Relaxed structures from a DFT study of a free-standing (-101) film of 8 cation layers cut from monoclinic (P21/c) Hf0.5Zr0.5O2; Hf and Zr in alternate planes, with 1 NH3 taken up on each face per 35 Å² cell

They can include metastable forms, forms that only their symmetry keeps from distorting, and reference structures, such as a clean host or a free molecule. Many lattices were held, and may come from another functional. Learned potentials proposed many of the starting structures, and made any amorphous part.

A film (6 H, 8 Hf, 2 N, 32 O and 8 Zr atoms), relaxed in r2SCAN+rVV10:
56
Lattice="5.2088 0 0 0 6.7262 0 0 0 33.7" pbc="T T F"
H 0.197 1.331 6.993
H 4.285 0.166 7.365
H 0.665 6.49 7.352
N 0.01 0.51 7.558
O 0.27 2.968 8.89
Hf 0.164 1.096 9.833
O 1.224 5.878 9.826
O 3.971 6.248 10.064
Zr 5.108 4.369 10.268
O 1.792 1.377 10.946
O 4.374 2.339 11.035
Zr 2.432 6.096 11.539
O 1.346 4.103 11.752
O 3.841 4.552 12.061
Hf 2.794 2.613 12.259
O 3.339 0.654 12.902
O 0.756 6.292 12.892
Hf 0.191 4.375 13.631
O 1.229 2.399 13.755
Zr 4.975 0.856 14.138
O 3.939 2.859 14.051
O 1.769 4.583 14.912
O 4.378 5.625 14.856
Zr 2.367 2.607 15.61
O 1.326 0.629 15.731
O 3.838 1.089 16.011
Hf 2.788 5.865 16.142
O 3.358 3.914 16.833
O 0.752 2.815 16.87
Hf 0.184 0.865 17.563
O 1.234 5.641 17.694
O 3.929 6.101 17.973
Zr 4.972 4.123 18.094
O 1.775 1.104 18.848
O 4.375 2.147 18.794
Zr 2.37 5.873 19.568
O 1.335 3.87 19.651
O 3.833 4.331 19.949
Hf 2.795 2.354 20.072
O 3.357 0.436 20.814
O 0.729 6.076 20.796
Hf 0.19 4.117 21.443
O 1.236 2.177 21.642
O 3.951 2.626 21.949
Zr 5.037 0.632 22.164
O 1.777 4.393 22.657
O 4.404 5.352 22.764
Zr 2.504 2.359 23.431
O 1.367 0.48 23.637
O 3.829 0.852 23.876
Hf 2.768 5.633 23.866
O 2.868 3.761 24.81
N 2.613 6.217 26.142
H 3.27 0.235 26.349
H 1.68 6.563 26.335
H 2.799 5.396 26.707

A film (6 H, 8 Hf, 2 N, 32 O and 8 Zr atoms), relaxed in r2SCAN+rVV10:
56
Lattice="5.2088 0 0 0 6.7262 0 0 0 33.8" pbc="T T F"
H 0.332 1.34 6.988
H 0.872 6.563 7.398
N 0.506 0.709 7.757
H 1.166 3.245 8.292
O 0.461 3.12 8.932
Hf 0.138 1.013 9.75
O 1.197 5.866 9.955
O 3.934 6.235 10.174
Zr 5.016 4.461 10.417
O 4.125 2.482 10.688
O 1.622 1.366 11.101
Zr 2.372 6.123 11.64
O 1.281 4.097 11.861
Hf 2.797 2.608 12.245
O 3.812 4.559 12.18
O 3.478 0.715 12.823
O 0.835 6.27 13.079
Hf 0.2 4.357 13.749
O 1.251 2.386 13.846
O 3.935 2.845 14.104
Zr 4.983 0.865 14.234
O 4.319 5.642 14.897
O 1.726 4.563 15.073
Zr 2.378 2.6 15.693
O 1.338 0.619 15.835
O 3.859 1.09 16.1
Hf 2.799 5.857 16.25
O 3.409 3.908 16.9
O 0.794 2.797 16.999
Hf 0.203 0.858 17.67
O 1.247 5.631 17.809
O 3.939 6.094 18.071
Zr 4.986 4.11 18.199
O 4.377 2.139 18.89
O 1.778 1.09 18.972
Zr 2.384 5.864 19.679
O 1.351 3.859 19.766
O 3.851 4.322 20.054
Hf 2.81 2.344 20.184
O 3.383 0.428 20.917
O 0.755 6.062 20.921
Hf 0.205 4.105 21.556
O 1.251 2.165 21.757
O 3.962 2.618 22.061
Zr 5.051 0.623 22.278
O 1.776 4.376 22.791
O 4.405 5.343 22.867
Zr 2.517 2.351 23.549
O 1.382 0.468 23.757
O 3.846 0.845 23.987
Hf 2.783 5.623 23.984
O 2.893 3.749 24.927
N 2.729 6.208 26.263
H 3.412 0.216 26.419
H 1.818 6.568 26.525
H 2.942 5.382 26.812

A film (6 H, 8 Hf, 2 N, 32 O and 8 Zr atoms), relaxed in r2SCAN+rVV10:
56
Lattice="5.2088 0 0 0 6.7262 0 0 0 32.9" pbc="T T F"
H 0.136 2.967 7.005
H 1.63 2.9 7.715
N 0.63 2.726 7.86
H 2.807 4.817 7.986
O 3.388 4.051 8.09
O 1.164 5.868 9.002
Hf 0.189 1.035 9.124
O 3.931 6.364 9.346
Zr 4.92 4.418 9.382
O 1.769 1.353 10.217
O 4.389 2.392 10.157
Zr 2.395 6.068 10.778
O 1.342 4.097 10.957
O 3.853 4.572 11.251
Hf 2.805 2.634 11.442
O 3.37 0.663 12.082
O 0.768 6.296 12.103
Hf 0.215 4.362 12.809
O 1.246 2.391 12.954
O 3.949 2.865 13.23
Zr 4.976 0.858 13.343
O 4.382 5.625 14.037
O 1.776 4.579 14.11
Zr 2.378 2.604 14.805
O 1.342 0.623 14.932
O 3.854 1.092 15.207
Hf 2.807 5.859 15.334
O 3.38 3.911 16.022
O 0.774 2.81 16.072
Hf 0.203 0.859 16.762
O 1.251 5.634 16.894
O 3.946 6.097 17.167
Zr 4.987 4.119 17.292
O 4.389 2.143 17.988
O 1.788 1.098 18.051
Zr 2.387 5.868 18.766
O 1.352 3.864 18.852
O 3.85 4.327 19.146
Hf 2.813 2.35 19.272
O 3.38 0.432 20.009
O 0.753 6.069 20.001
Hf 0.208 4.11 20.643
O 1.254 2.17 20.843
O 3.967 2.622 21.148
Zr 5.054 0.628 21.363
O 1.784 4.383 21.87
O 4.412 5.348 21.956
Zr 2.52 2.355 22.633
O 1.385 0.473 22.842
O 3.848 0.85 23.072
Hf 2.786 5.629 23.069
O 2.89 3.754 24.012
N 2.734 6.212 25.349
H 3.411 0.225 25.505
H 1.82 6.562 25.614
H 2.956 5.386 25.895
